Relaxed structures: MnSi on amorphous Al2O3

The learned potential PET-MAD made the oxide and the electrode by melting and quenching. DFT then relaxed the atoms toward forces of 0.1 eV/Å.

A periodic stack of oxide and electrode (Al58Mn47O87Si46), relaxed in r2SCAN:
238
Lattice="10.5 0 0 0 10.5 0 0 0 27.0139" pbc="T T T"
O 7.487 8.113 0.024
Al 9.855 3.05 0.285
O 1.884 5.656 0.379
O 6.884 5.373 0.589
Al 0.23 6.075 0.569
O 1.145 2.934 0.902
O 4.09 4.323 1.045
O 4.253 1.442 1.057
O 9.039 1.616 1.073
O 6.495 2.891 1.22
O 9.805 4.653 1.202
O 2.406 9.3 1.254
O 6.644 10.425 1.339
Al 4.861 10.13 1.391
Al 9.912 0.075 1.457
Al 7.38 1.46 1.68
Al 7.209 8.717 1.7
Al 2.79 5.275 1.811
O 0.236 7.385 1.811
Al 4.835 2.899 1.876
O 5.431 8.356 1.904
O 0.823 0.771 2.159
O 8.927 9.305 2.24
Al 1.768 8.065 2.337
Al 6.915 5.606 2.358
O 3.043 6.893 2.572
O 7.728 7.169 2.57
Al 1.312 2.611 2.655
Al 2.356 0.078 2.776
Al 9.51 4.425 2.949
Al 9.382 7.59 3.071
O 4.124 10.259 3.057
O 7.79 4.294 3.166
O 2.089 4.365 3.17
Al 4.665 7.372 3.173
O 5.426 5.777 3.279
O 7.412 1.558 3.39
O 2.551 1.715 3.535
O 10.294 2.978 3.541
O 5.266 3.153 3.568
O 9.822 5.908 3.693
O 1.511 9.213 3.675
Al 7.053 3.11 4.301
O 9.629 0.294 4.739
Al 4.813 4.496 4.707
O 4.673 8.258 4.705
Al 4.795 10.036 4.705
O 9.782 8.025 4.777
Al 7.869 0.648 4.861
Al 2.278 4.893 5.003
Al 0.27 9.442 5.018
Al 10.034 2.039 5.075
O 3.753 5.899 5.232
O 6.4 10.37 5.171
Al 2.705 1.915 5.293
O 3.377 3.524 5.446
Al 9.97 6.303 5.434
O 8.317 2.344 5.471
O 6.337 4.207 5.579
O 3.53 0.363 5.753
O 1.062 2.041 5.83
O 0.993 5.618 5.8
Al 4.51 7.238 6.185
O 8.677 5.755 6.393
O 1.103 9.491 6.484
Al 7.062 5.398 6.685
O 5.903 6.601 6.914
Al 2.697 9.761 6.946
O 3.738 8.396 7.256
Si 8.274 9.883 7.965
Si 0.401 2.967 8.345
Si 8.799 1.732 8.856
Si 6.118 10.19 8.882
Mn 4.003 9.162 9.108
Si 2.52 2.49 9.165
Si 5.068 3.423 9.256
Si 7.529 3.819 9.353
Si 2.097 10.476 9.397
Mn 4.354 1.149 9.741
Si 9.767 4.567 9.732
Si 9.416 8.679 9.662
Mn 7.116 8.255 9.871
Mn 6.513 1.754 9.986
Mn 0.222 1.432 10.289
Mn 6.067 5.428 10.307
Si 4.885 7.428 10.269
Mn 8.302 0.121 10.377
Si 2.269 8.092 10.433
Si 8.315 6.385 10.602
Mn 1.153 3.71 10.679
Mn 3.61 3.605 10.992
Mn 0.508 9.682 11.006
Si 2.252 5.725 11.148
Mn 8.83 2.723 11.218
Mn 5.664 9.698 11.205
Mn 2.246 1.432 11.319
Mn 6.254 3.625 11.409
Mn 3.303 10.008 11.43
Mn 10.437 5.308 11.875
Mn 6.565 7.259 12.046
Si 0.113 7.586 11.99
Si 7.02 1.035 12.084
Mn 4.759 1.519 12.089
Mn 4.476 5.802 12.126
Si 8.11 9.06 12.052
Si 9.469 0.7 12.351
Si 0.319 2.936 12.568
Si 4.38 8.141 12.626
Si 8.438 4.384 12.711
Mn 2.068 8.693 12.871
Mn 8.474 6.678 13.047
Si 1.278 0.315 13.207
Mn 2.557 2.4 13.202
Si 4.566 3.693 13.165
Mn 2.13 4.539 13.305
Mn 6.872 2.882 13.547
Mn 10.03 9.25 13.536
Mn 6.094 9.56 13.464
Mn 3.686 10.46 13.717
Si 6.447 5.404 13.784
Si 2.743 6.716 13.823
Mn 7.891 0.26 14.087
Mn 9.197 2.439 14.061
Mn 0.458 6.89 14.207
Mn 10.183 4.826 14.294
Si 5.574 1.172 14.486
Mn 6.067 7.525 14.641
Si 8.154 8.465 14.551
Mn 4.324 5.49 14.909
Mn 3.962 8.582 14.88
Si 0.841 2.92 15.034
Si 1.362 9.142 15.045
Mn 2.333 1.122 15.221
Si 3.291 3.325 15.325
Mn 5.716 3.596 15.295
Si 8.117 3.986 15.445
Mn 10.277 0.706 15.457
Mn 8.483 6.313 15.48
Mn 1.812 5.052 15.665
Mn 7.477 1.676 15.841
Mn 6.008 9.758 16.07
Mn 2.49 7.32 16.208
Mn 9.871 8.489 16.191
Si 8.269 10.113 16.436
Mn 4.8 1.979 16.522
Mn 6.45 5.599 16.482
Si 10.477 6.134 16.491
Si 3.811 10.358 16.512
Si 4.813 7.228 16.676
Si 7.222 7.836 16.755
Mn 1.644 9.795 17.161
Si 1.218 1.573 17.357
Si 9.206 1.899 17.443
Mn 7.16 3.151 17.486
Si 4.933 4.178 17.487
Si 8.408 5.132 17.722
Si 6.317 0.881 17.796
Si 2.022 5.784 17.888
Si 10.092 10.211 17.931
Si 2.703 3.369 18
Si 0.723 7.877 18.008
Si 3.243 8.497 18.087
O 3.711 8.342 19.727
O 2.526 3.436 19.77
Al 8.575 4.141 20.269
Al 2.392 5.254 20.316
O 6.774 9.817 20.341
O 6.902 4.61 20.426
Al 5.288 8.854 20.413
O 6.274 7.364 20.492
O 9.404 8.144 20.515
O 8.084 2.314 20.628
O 10.346 3.361 20.697
O 1.594 6.81 20.841
Al 7.765 8.369 20.869
Al 1.498 2.596 20.959
Al 5.788 5.723 21.024
Al 7.036 0.949 21.115
O 0.532 1.008 21.066
O 3.966 5.656 21.166
O 9.464 5.489 21.409
Al 10.388 7.028 21.372
Al 9.506 1.763 21.541
Al 2.989 7.891 21.477
O 5.531 1.255 21.888
O 4.516 9.047 21.967
O 8.495 0.34 22.098
O 1.767 4.416 22.081
O 1.907 9.142 22.087
O 2.573 1.676 22.158
Al 1.451 0.281 22.359
Al 10.432 4.361 22.416
O 7.573 8.284 22.634
Al 4.202 1.886 22.791
O 6.054 5.709 22.844
Al 3.251 5.128 22.949
O 9.996 2.693 23.017
O 4.453 3.625 23.063
O 2.933 7.063 23.116
O 0.11 7.274 23.196
Al 5.08 9.774 23.531
Al 8.321 9.779 23.549
Al 6.575 7.218 23.609
Al 1.429 8.401 23.678
O 7.4 2.992 23.818
Al 6.029 4.143 23.756
O 0.707 10.216 23.893
O 6.679 10.337 24.004
O 9.775 4.92 24.072
O 4.208 0.727 24.198
O 5.187 8.106 24.269
Al 9.206 3.24 24.529
Al 9.405 6.657 24.489
Al 7.177 1.392 24.66
O 3.258 5.353 24.729
O 9.041 8.602 24.657
O 8.849 0.822 24.755
O 7.521 6.494 24.909
Al 3.733 7.137 24.878
O 2.389 8.364 25.258
Al 0.027 0.507 25.375
O 5.708 4.357 25.491
O 0.171 2.435 25.672
O 3.408 2.849 25.922
O 6.164 1.857 25.964
Al 4.485 1.306 26.104
O 1.775 0.577 26.152
O 8.495 3.478 26.179
Al 4.041 4.683 26.196
O 9.954 6.883 26.227
O 4.719 6.575 26.318
Al 1.837 2.316 26.436
Al 9.087 8.467 26.378
Al 6.516 6.675 26.456
Al 2.646 9.592 26.54
O 4.349 10.025 26.609
Al 6.824 3.691 26.706
O 10.036 9.898 26.807

A periodic stack of oxide and electrode (Al58Mn47O87Si46), relaxed in r2SCAN:
238
Lattice="10.5 0 0 0 10.5 0 0 0 27.5217" pbc="T T T"
O 8.798 4.665 0.195
Al 2.757 5.825 0.182
O 6.07 3.265 0.282
Al 5.678 1.555 0.406
Al 0.243 0.398 0.472
O 6.11 5.753 0.47
O 3.905 1.247 0.611
O 3.377 4.08 0.555
O 1.638 9.746 0.723
Al 3.458 9.996 0.707
O 1.024 5.896 0.91
Al 2.709 2.53 0.964
Al 7.223 4.49 1.024
Al 1.008 7.8 0.953
Al 5.558 7.411 1.095
O 9.692 8.1 1.175
Al 10.045 5.138 1.41
O 3.897 6.638 1.488
O 4.837 9.236 1.548
O 6.21 1.094 2.023
O 10.258 0.919 2.078
O 10.414 3.743 2.264
O 8.834 6.058 2.379
O 6.612 7.635 2.526
O 1.771 7.798 2.575
O 8.119 9.672 2.568
Al 6.291 9.81 2.554
O 2.295 2.357 2.708
O 7.38 3.886 2.691
Al 8.488 7.86 2.664
Al 0.489 2.329 2.931
Al 3.185 6.633 3.15
Al 6.541 2.387 3.204
Al 9.211 0.354 3.449
O 2.704 5.029 3.759
Al 8.271 5.135 3.785
O 7.82 1.458 4.041
O 5.028 2.882 4.047
Al 1.166 8.537 4.031
Al 3.1 3.236 4.108
O 5.953 9.47 4.23
O 10.259 9.558 4.334
O 10.347 1.71 4.449
O 4.359 7.287 4.432
Al 6.279 7.545 4.401
O 8.357 7.59 4.427
O 9.808 4.943 4.706
O 6.753 5.685 4.67
O 2.45 9.482 4.717
Al 1.186 5.258 4.989
O 1.684 7.078 4.959
O 1.625 3.485 5.216
O 3.43 1.804 5.564
Al 3.298 8.128 5.624
Al 7.894 1.691 5.816
Al 2.869 0.205 5.924
Al 0.678 2.179 5.942
Al 5.038 2.457 5.872
Al 5.916 9.831 5.95
O 8.007 3.467 5.999
Al 10.222 9.945 6.145
O 6.204 1.123 6.167
Al 6.799 4.807 6.234
Al 8.368 7.524 6.204
O 6.727 8.244 6.257
O 8.861 0.424 6.431
O 4.219 9.604 6.363
O 1.178 0.518 6.479
Al 9.503 4.606 6.482
O 5.377 3.951 6.635
O 0.558 5.552 6.721
O 9.978 8.254 6.757
O 8.208 5.847 6.88
O 10.274 3.051 7.237
O 2.493 7.92 7.249
Al 0.808 7.128 7.446
Si 2.931 8.574 8.83
Si 10.146 2.797 8.967
Si 5.318 7.75 9.464
Si 3.957 1.595 9.636
Si 7.931 3.057 9.795
Si 3.705 5.255 9.809
Si 1.052 7.135 9.837
Si 0.876 0.989 9.887
Mn 4.468 9.892 9.908
Si 6.72 9.763 10.161
Mn 6.14 1.599 10.348
Si 5.634 3.961 10.257
Si 0.19 4.533 10.52
Mn 1.733 9.472 10.523
Si 8.494 0.877 10.663
Mn 3.421 7.339 10.753
Si 10.086 8.816 10.862
Si 7.949 5.215 11.016
Mn 5.885 6.208 11.078
Mn 9.852 6.455 11.406
Mn 2.626 1.132 11.486
Si 2.446 3.407 11.511
Mn 1.964 5.595 11.486
Si 7.928 7.939 11.464
Mn 10.461 0.399 11.947
Si 9.779 2.618 11.948
Mn 5.684 8.373 11.853
Si 4.782 2.557 12.035
Si 3.624 9.416 12.019
Mn 4.286 4.945 12.145
Si 1.339 7.823 12.231
Si 5.847 0.235 12.342
Mn 7.486 2.568 12.309
Mn 6.338 4.545 12.806
Mn 0.497 4.25 13.007
Si 8.491 0.32 13.196
Mn 7.806 6.458 13.207
Mn 9.555 8.672 13.188
Si 1.356 1.827 13.261
Mn 3.303 7.339 13.318
Mn 1.863 9.783 13.36
Mn 3.865 0.99 13.466
Si 8.679 4.359 13.495
Si 10.271 6.414 13.585
Si 5.477 6.728 13.577
Mn 7.065 8.934 13.68
Si 2.728 4.843 13.764
Mn 9.488 2.184 14.277
Mn 4.664 9.288 14.283
Mn 6.635 0.841 14.419
Mn 4.482 3.027 14.394
Si 6.899 3.122 14.543
Si 0.141 0.025 14.609
Mn 1.66 2.945 15.209
Si 10.476 4.495 15.189
Mn 0.169 8.104 15.185
Mn 2.33 0.768 15.323
Mn 1.727 6.212 15.289
Si 8.632 6.862 15.294
Mn 6.212 5.314 15.365
Si 2.433 8.695 15.426
Mn 4.212 7.095 15.549
Mn 6.568 7.893 15.471
Mn 8.632 9.938 15.47
Si 4.673 0.809 15.689
Si 3.961 4.67 15.975
Mn 8.284 4.239 16.059
Si 8.23 1.732 16.242
Mn 6.025 2.52 16.527
Mn 6.673 10.341 16.819
Mn 10.105 3.093 16.911
Mn 4.689 9.125 16.863
Mn 0.524 9.97 16.917
Mn 3.54 2.562 17.01
Mn 10.147 5.886 16.96
Mn 8.901 8.334 17.079
Si 1.605 4.218 17.237
Mn 2.915 10.383 17.247
Mn 7.69 6.199 17.286
Mn 2.539 6.26 17.305
Si 1.392 1.697 17.379
Mn 5.056 6.59 17.445
Si 0.81 7.791 17.479
Si 6.309 4.481 17.8
Si 6.683 8.211 17.846
Si 8.856 10.457 17.91
Si 4.924 0.903 18.112
Si 3.851 4.518 18.392
Si 8.96 4.457 18.419
Si 3.176 8.151 18.373
Si 7.196 1.727 18.475
Mn 9.558 2.027 18.592
Mn 5.346 2.905 19.143
Al 9.919 0.223 20.247
O 3.182 8.158 20.15
O 10.429 1.901 20.441
O 6.2 6.521 20.575
O 0.238 9.155 20.603
O 1.558 4.644 20.82
O 5.533 2.917 21.037
Al 5.695 4.712 21.014
Al 4.57 7.213 20.952
Al 1.783 8.656 21.222
O 9.34 6.739 21.34
O 4.129 5.512 21.419
Al 0.335 5.712 21.377
O 8.749 10.308 21.48
Al 7.58 6.525 21.685
Al 9.307 8.63 21.801
Al 0.347 2.675 21.968
Al 2.869 4.316 21.983
O 1.459 7.072 21.986
O 4.831 8.521 22.144
O 6.518 0.363 22.33
O 2.054 2.72 22.43
O 6.905 5.061 22.457
O 7.631 8.096 22.472
Al 5.575 1.883 22.571
O 10.26 4.368 22.57
O 2.145 9.777 22.567
Al 8.223 0.893 22.947
Al 6.368 9.227 22.914
O 10.089 1.373 23.046
O 4.357 3.322 23.2
O 4.189 0.775 23.315
O 10.166 8.95 23.299
Al 3.829 9.472 23.337
O 7.16 2.469 23.374
O 2.723 5.208 23.614
Al 2.024 6.78 23.63
Al 3.05 2.039 23.739
Al 0.715 10.429 23.692
Al 7.011 4.113 23.99
Al 10.204 4.896 24.231
O 3.022 8.061 24.312
O 0.433 6.508 24.418
O 8.147 0 24.485
O 5.477 9.2 24.451
O 1.659 1.164 24.61
Al 3.951 4.441 24.688
O 8.526 4.649 24.797
Al 10.179 8.116 24.84
O 5.712 4.357 25.236
O 3.057 3.02 25.34
O 0.92 9.319 25.349
O 0.283 3.801 25.553
Al 1.452 2.468 25.781
O 8.989 7.693 25.945
Al 2.463 8.651 25.884
Al 8.105 0.68 26.05
Al 9.104 3.781 26.245
O 3.777 5.567 26.199
Al 5.665 9.429 26.16
O 8.585 2.228 26.468
O 3.895 9.462 26.578
O 6.363 0.513 26.668
Al 5.077 4.606 27.011
O 2.094 7.463 27.077
O 9.228 10.261 27.173
O 6.675 8.421 27.337
Al 8.567 8.57 27.324
O 1.278 1.884 27.47

A periodic stack of oxide and electrode (Al58Mn47O87Si46), relaxed in r2SCAN:
238
Lattice="10.5 0 0 0 10.5 0 0 0 27.7105" pbc="T T T"
O 4.337 5.234 0.059
O 4.957 2.284 0.163
O 0.048 7.301 0.241
O 7.153 4.001 0.29
O 6.256 10.256 0.304
Al 6.167 8.54 0.454
Al 5.475 3.969 0.571
O 0.804 1.576 0.689
Al 0.994 3.338 0.878
O 7.871 8.036 0.868
Al 2.838 5.226 1.045
Al 6.049 1.19 1.175
O 0.877 9.484 1.22
O 4.75 8.229 1.401
Al 8.285 3.475 1.472
O 7.75 1.729 1.723
O 2.589 3.574 1.72
O 10.045 3.851 1.754
O 2.064 6.522 1.961
Al 0.669 7.777 1.965
Al 1.178 0.488 2.086
O 5.166 4.003 2.369
O 5.092 1.356 2.697
O 9.63 6.856 2.654
Al 8.028 7.664 2.691
Al 3.743 2.717 2.786
O 6.466 6.757 2.777
Al 8.475 0.609 2.897
O 2.671 0.942 2.864
O 8.006 4.522 2.859
Al 4.934 7.67 3.008
O 10.249 0.598 3.098
O 7.871 9.447 3.139
Al 6.36 5.037 3.231
Al 9.749 5.111 3.248
Al 4.107 0.218 3.655
O 1.267 8.106 3.743
O 4.026 6.355 3.778
Al 2.209 6.504 3.795
O 0.913 5.234 4.026
O 4.712 9.109 4.079
O 3.204 3.22 4.429
O 8.264 1.166 4.541
O 7.928 7.522 4.761
Al 10.283 0.718 4.905
O 6.469 5.052 4.965
Al 7.935 9.251 4.968
O 0.237 2.396 5.099
O 9.229 4.949 5.114
O 4.118 0.831 5.299
Al 0.556 8.678 5.335
O 9.564 9.663 5.388
Al 1.746 3.194 5.558
Al 7.871 6.021 5.624
O 2.442 6.33 5.641
O 1.354 10.334 5.565
Al 4.187 6.094 5.667
Al 0.738 5.82 5.83
Al 4.218 2.629 5.852
Al 7.327 1.376 6.024
Al 5.085 9.079 5.954
O 6.691 10.067 5.978
Al 9.662 3.48 6.103
O 5.268 7.364 6.115
O 5.974 2.506 6.182
O 0.015 7.304 6.213
O 4.447 4.466 6.418
Al 2.758 0.4 6.524
Al 6.199 4.247 6.58
O 0.734 4.253 6.625
O 2.678 2.217 6.716
O 8.537 2.393 6.803
O 3.727 9.49 7.023
O 7.538 5.241 7.181
Mn 3.072 9.312 8.861
Mn 7.444 5.427 9.111
Si 2.329 0.897 9.272
Si 5.285 6.111 9.438
Si 9.179 6.928 9.542
Si 8.242 2.968 9.618
Si 2.572 7.35 9.731
Si 10.442 10.473 9.746
Si 6.155 1.87 10.02
Si 3.119 4.963 9.986
Mn 0.863 5.833 10.171
Si 4.705 8.553 10.247
Si 0.281 3.611 10.252
Mn 0.414 8.247 10.278
Si 8.735 9.033 10.455
Si 6.586 9.981 10.49
Mn 8.517 0.91 10.631
Si 3.128 2.599 10.618
Mn 6.877 7.601 10.574
Mn 4.405 0.459 10.699
Mn 8.791 4.953 10.658
Si 1.979 9.719 10.927
Mn 0.955 1.537 11.151
Si 6.464 5.127 11.328
Mn 4.502 6.604 11.626
Mn 4.988 2.88 11.912
Mn 7.457 3.073 11.911
Mn 2.114 6.255 11.858
Mn 9.246 7.183 12.01
Mn 9.623 3.041 12.17
Mn 10.238 9.846 12.193
Mn 6.487 0.979 12.262
Si 0.06 5.224 12.334
Si 3.644 4.666 12.623
Mn 5.279 9.176 12.584
Mn 7.771 9.326 12.589
Si 8.673 1.049 12.911
Si 2.183 2.284 12.916
Si 6.65 7.162 12.915
Mn 0.822 7.804 12.907
Si 3.233 8.067 13.007
Mn 2.399 10.277 12.986
Si 4.348 0.967 13.082
Mn 8.241 5.145 13.057
Mn 5.877 4.908 13.536
Mn 0.228 1.428 13.783
Mn 1.658 4.509 13.863
Si 6.228 2.672 13.96
Si 8.931 8.021 14.186
Mn 6.674 0.373 14.313
Mn 3.834 2.975 14.314
Si 9.837 3.716 14.287
Si 0.696 9.706 14.362
Mn 9.95 6.079 14.452
Mn 2.034 6.491 14.468
Mn 4.722 7.097 14.57
Mn 4.457 9.734 14.647
Mn 9.011 10.156 14.751
Mn 6.635 8.663 14.87
Si 2.506 0.877 15.076
Si 3.795 5.02 15.112
Mn 7.411 6.386 15.122
Mn 2.612 8.65 15.239
Mn 1.324 2.947 15.418
Mn 4.791 1.506 15.525
Si 6.871 4.238 15.653
Si 9.329 1.807 15.83
Mn 0.424 8.006 15.887
Mn 6.886 2.027 16.245
Si 0.877 5.298 16.16
Mn 0.613 0.397 16.379
Mn 9.211 4.151 16.441
Si 5.515 6.098 16.505
Si 5.899 10.234 16.617
Mn 8.175 10.327 16.638
Si 9.23 6.491 16.674
Mn 3.041 6.369 16.804
Mn 4.655 8.297 16.801
Mn 3.525 10.32 16.949
Mn 4.885 3.862 17.039
Si 7.118 7.999 17.068
Mn 2.568 2.021 17.356
Si 0.346 2.703 17.54
Si 2.615 4.224 17.494
Si 2.217 8.421 17.531
Si 10.176 9.278 17.704
Si 4.883 1.642 17.913
Si 7.497 3.539 18.053
Si 1.68 0.109 18.482
Si 7.167 1.113 18.489
Si 4.319 7.072 18.724
Si 8.157 9.22 18.849
Si 5.525 4.913 18.874
O 3.715 7.519 20.403
O 9.342 2.916 20.849
O 2.135 4.844 20.8
O 5.517 10.095 20.764
Al 2.364 6.488 21.067
O 0.758 7.387 21.12
Al 7.897 3.668 21.207
Al 4.365 8.987 21.337
O 6.356 2.632 21.387
O 8.109 5.553 21.417
O 1.268 2.029 21.468
O 2.775 9.858 21.497
Al 6.463 0.784 21.576
Al 1.149 9.091 21.639
Al 9.465 6.759 21.713
O 10.45 10.341 21.672
Al 10.02 1.658 21.795
Al 2.096 3.52 21.833
O 3.635 2.504 21.858
O 8.16 0.712 22.034
Al 2.595 1.027 22.07
O 8.586 8.152 22.11
Al 5.074 3.397 22.301
O 5.234 5.197 22.389
Al 8.969 9.749 22.498
Al 6.983 5.483 22.826
O 2.758 6.564 22.855
O 4.81 8.366 22.977
O 5.705 0.524 23.229
O 7.663 3.874 23.182
O 10.151 6.182 23.259
O 1.142 8.687 23.404
Al 4.52 6.604 23.454
O 10.153 2.314 23.551
O 2.009 0.763 23.739
O 2.105 3.692 23.68
Al 1.245 6.967 23.693
O 5.037 3.149 24.118
O 6.48 6.585 24.071
O 9.479 10 24.19
Al 8.737 3.023 24.346
Al 5.201 9.626 24.399
Al 5.947 1.678 24.542
Al 1.275 2.228 24.549
Al 0.77 10.088 24.522
Al 3.525 3.916 24.78
O 4.055 5.646 25.025
Al 9.692 5.869 24.984
O 7.684 1.649 25.058
O 6.946 9.305 25.062
O 0.881 6.366 25.33
O 9.294 4.275 25.398
Al 7.06 7.56 25.38
O 4.154 8.559 25.448
O 4.911 0.68 25.532
Al 8.343 10.453 25.453
O 0.516 1.112 25.722
O 8.726 7.18 25.841
O 2.871 2.702 25.886
O 1.215 9.202 26.024
Al 4.368 6.63 26.523
Al 2.879 9.001 26.566
Al 3.829 1.421 26.703
O 5.997 7.319 26.783
O 9.27 9.901 26.911
Al 1.238 6.471 27.009
O 2.809 7.27 27.144
Al 0.712 0.094 27.195
O 2.84 0.109 27.304
Al 9.149 8.168 27.357
O 1.472 4.825 27.625

A periodic stack of oxide and electrode (Al58Mn47O87Si46), relaxed in r2SCAN:
238
Lattice="10.5 0 0 0 10.5 0 0 0 28.3479" pbc="T T T"
Al 3.675 1.416 0.213
O 4.594 2.94 0.187
Al 9.221 5.48 0.426
Al 2.002 5.675 0.436
O 5.628 7.669 0.379
O 5.024 0.095 0.499
Al 4.378 8.956 0.63
Al 6.236 3.349 0.73
O 8.619 3.775 0.686
Al 9.753 9.78 0.686
Al 6.735 0.157 0.918
O 7.121 1.848 0.949
O 9.801 1 0.986
O 0.349 5.239 0.972
O 8.125 6.617 0.98
O 1.117 9.704 0.988
O 2.198 7.28 1.195
Al 1.173 0.985 1.493
O 5.752 4.932 1.596
Al 6.539 6.581 1.551
Al 8.857 2.295 1.764
O 2.975 1.46 2.022
O 2.517 4.689 1.99
O 9.402 8.875 2.139
O 3.924 9.067 2.332
O 0.247 2.696 2.461
Al 0.818 4.387 2.514
Al 4.178 4.888 2.534
O 6.726 9.855 2.551
Al 2.851 7.716 2.781
O 4.155 6.532 3.189
O 6.821 7.282 3.181
Al 7.966 8.685 3.171
O 0.764 0.305 3.275
O 8.049 2.244 3.297
Al 0.152 9.16 3.406
Al 3.602 2.125 3.534
Al 5.121 9.834 3.489
O 4.508 3.67 3.739
O 5.052 1.077 3.843
O 1.5 8.063 3.873
Al 0.583 1.858 4.047
O 0.113 4.93 3.956
Al 6.795 1.644 4.338
Al 5.455 7.099 4.363
O 2.126 2.665 4.469
O 9.209 8.791 4.476
O 5.004 8.689 4.748
O 7.422 0.318 5.247
O 5.77 5.687 5.343
O 10.217 1.481 5.499
Al 5.12 4.026 5.512
O 2.265 5.87 5.525
O 6.467 2.882 5.573
Al 10.157 5.172 5.595
Al 1.511 7.422 5.641
Al 2.278 4.137 5.773
O 8.521 4.748 6.036
O 10.329 6.889 6.06
Al 9.08 8.161 6.13
Al 8.773 0.624 6.205
O 3.757 3.648 6.431
O 7.558 7.47 6.419
O 0.642 3.91 6.549
Al 7.127 5.839 6.556
O 1.63 8.879 6.575
Al 7.596 3.412 6.849
O 9.484 9.691 6.992
Al 0.012 2.347 7.058
O 8.712 2.127 7.318
Al 0.694 9.874 7.613
O 6.618 4.589 7.658
O 0.846 1.118 7.948
Si 6.02 8.98 8.936
Si 2.246 7.603 9.604
Si 7.941 7.802 9.805
Si 3.07 10.226 9.896
Mn 1.118 0.904 10.042
Si 0.318 9.035 9.968
Si 9.371 6.002 10.068
Si 5.422 0.292 10.417
Si 5.781 6.884 10.474
Mn 4.262 8.426 10.455
Si 1.223 5.733 10.921
Si 10.207 2.378 11.053
Si 2.006 3.001 11.159
Si 8.374 0.14 11.463
Si 8.65 4.06 11.531
Mn 6.753 9.049 11.458
Si 3.408 6.779 11.635
Mn 9.351 8.227 11.592
Si 5.204 4.732 11.708
Mn 7.392 6.054 11.723
Mn 1.831 8.759 11.745
Mn 0.055 0.072 11.797
Si 2.433 0.848 11.941
Mn 4.471 2.323 11.99
Mn 2.951 4.694 12.242
Mn 4.201 9.902 12.28
Mn 6.41 1.113 12.361
Mn 0.363 4.039 12.689
Si 9.681 6.181 12.743
Mn 8.822 2.031 12.828
Mn 6.674 3.446 12.903
Mn 5.305 7.616 12.918
Mn 1.394 6.77 13.029
Si 7.764 7.79 13.261
Si 3.046 8.258 13.644
Si 0.125 8.862 13.619
Mn 2.434 2.58 13.727
Si 6.141 9.725 13.65
Mn 8.445 10.041 13.689
Si 0.382 1.518 13.752
Si 4.278 1.046 13.926
Mn 8.584 4.43 13.855
Mn 3.986 6.121 13.896
Mn 1.979 10.331 13.861
Si 4.394 3.743 13.989
Si 6.355 5.795 14.012
Si 1.874 4.86 14.331
Si 7.113 1.568 14.451
Mn 8.553 6.245 14.935
Mn 4.385 9.417 15.038
Mn 0.056 3.541 15.058
Mn 6.435 3.776 15.139
Mn 0.079 6.777 15.071
Mn 6.716 8.103 15.265
Mn 9.274 1.636 15.471
Mn 2.634 6.679 15.647
Si 9.007 8.605 15.592
Mn 0.054 10.375 15.648
Mn 2.579 0.985 15.743
Si 2.165 9.041 15.903
Mn 4.577 2.208 15.979
Mn 4.644 4.896 16.107
Mn 2.523 3.599 16.179
Si 8.45 4.074 16.161
Si 6.202 10.279 16.276
Si 4.732 7.359 16.42
Mn 6.821 6.156 16.584
Mn 7.273 1.837 16.658
Si 0.624 5.102 16.738
Si 0.796 1.958 16.796
Mn 0.678 7.582 17.113
Mn 3.976 10.242 17.26
Si 9.041 6.589 17.366
Mn 6.334 3.764 17.523
Si 7.38 8.394 17.562
Mn 1.313 10.27 17.637
Si 9.202 0.723 17.776
Si 2.822 5.8 17.791
Mn 9.676 8.926 17.828
Mn 2.96 1.786 17.911
Mn 9.599 3.148 17.86
Mn 3.024 8.177 17.982
Mn 3.993 3.802 18.074
Si 5.306 1.688 18.25
Mn 6.857 10.453 18.445
Si 1.516 3.651 18.455
Mn 8.224 4.685 18.475
Si 5.538 5.653 18.469
Si 7.657 2.222 18.979
Si 1.071 8.61 19.247
Si 4.941 9.333 19.31
Si 2.855 10.458 19.434
Si 4.142 7.094 19.703
O 8.812 5.556 20.071
Al 9.792 4.142 20.691
Al 9.757 6.812 20.854
O 0.604 8.111 20.852
O 0.216 2.693 21.272
O 0.4 5.451 21.365
O 3.083 4.022 21.534
O 8.652 0.453 21.8
O 8.541 7.722 21.817
Al 1.916 2.675 21.922
O 6.263 5.78 21.89
O 2.176 0.976 21.996
O 8.487 3.601 21.994
Al 4.643 4.872 22.083
Al 9.33 1.975 22.164
Al 1.864 5.323 22.468
Al 1.168 8.419 22.527
Al 8.761 9.406 22.502
Al 7.242 4.574 22.778
O 3.54 6.025 22.832
O 2.78 9.013 22.796
Al 7.007 7.22 22.855
O 5.698 3.704 23.124
Al 3.197 0.325 23.209
O 10.396 9.353 23.3
O 1.476 3.728 23.413
O 1.277 6.856 23.38
O 5.418 7.807 23.502
Al 3.669 7.625 23.572
O 7.466 9.021 23.636
O 3.604 2.036 23.843
O 9.627 1.984 23.911
O 7.758 5.902 23.962
O 4.403 10.168 24.336
Al 5.259 2.482 24.409
Al 5.916 9.264 24.427
O 6.711 1.539 24.759
Al 2.741 3.489 24.807
Al 10.46 3.285 24.868
O 10.177 5.041 24.917
Al 8.407 1.359 25.113
Al 0.939 6.314 25.143
Al 10.48 9.35 25.086
O 2.422 5.259 25.239
O 10.102 7.579 25.294
O 3.247 7.853 25.288
Al 8.809 6.253 25.449
O 4.385 3.485 25.625
O 1.419 2.612 25.68
O 1.429 10.165 25.659
O 8.978 10.209 25.651
O 9.047 2.67 26.147
Al 3.748 9.551 26.058
O 5.556 8.991 26.179
O 7.693 7.51 26.348
O 5.069 6.086 26.446
Al 3.25 6.374 26.391
Al 1.876 1.145 26.551
O 3.597 0.756 26.728
Al 6.023 7.449 26.931
Al 8.56 8.94 26.899
O 8.92 5.331 27.028
Al 4.774 4.294 27.138
O 1.537 6.787 27.11
Al 8.258 3.724 27.248
O 6.543 3.942 27.404
O 10.174 8.735 27.627
O 3.207 8.815 27.679
O 3.324 5.145 27.787
O 1.823 1.575 28.246
Al 1.484 8.36 28.17
O 7.933 9.783 28.309
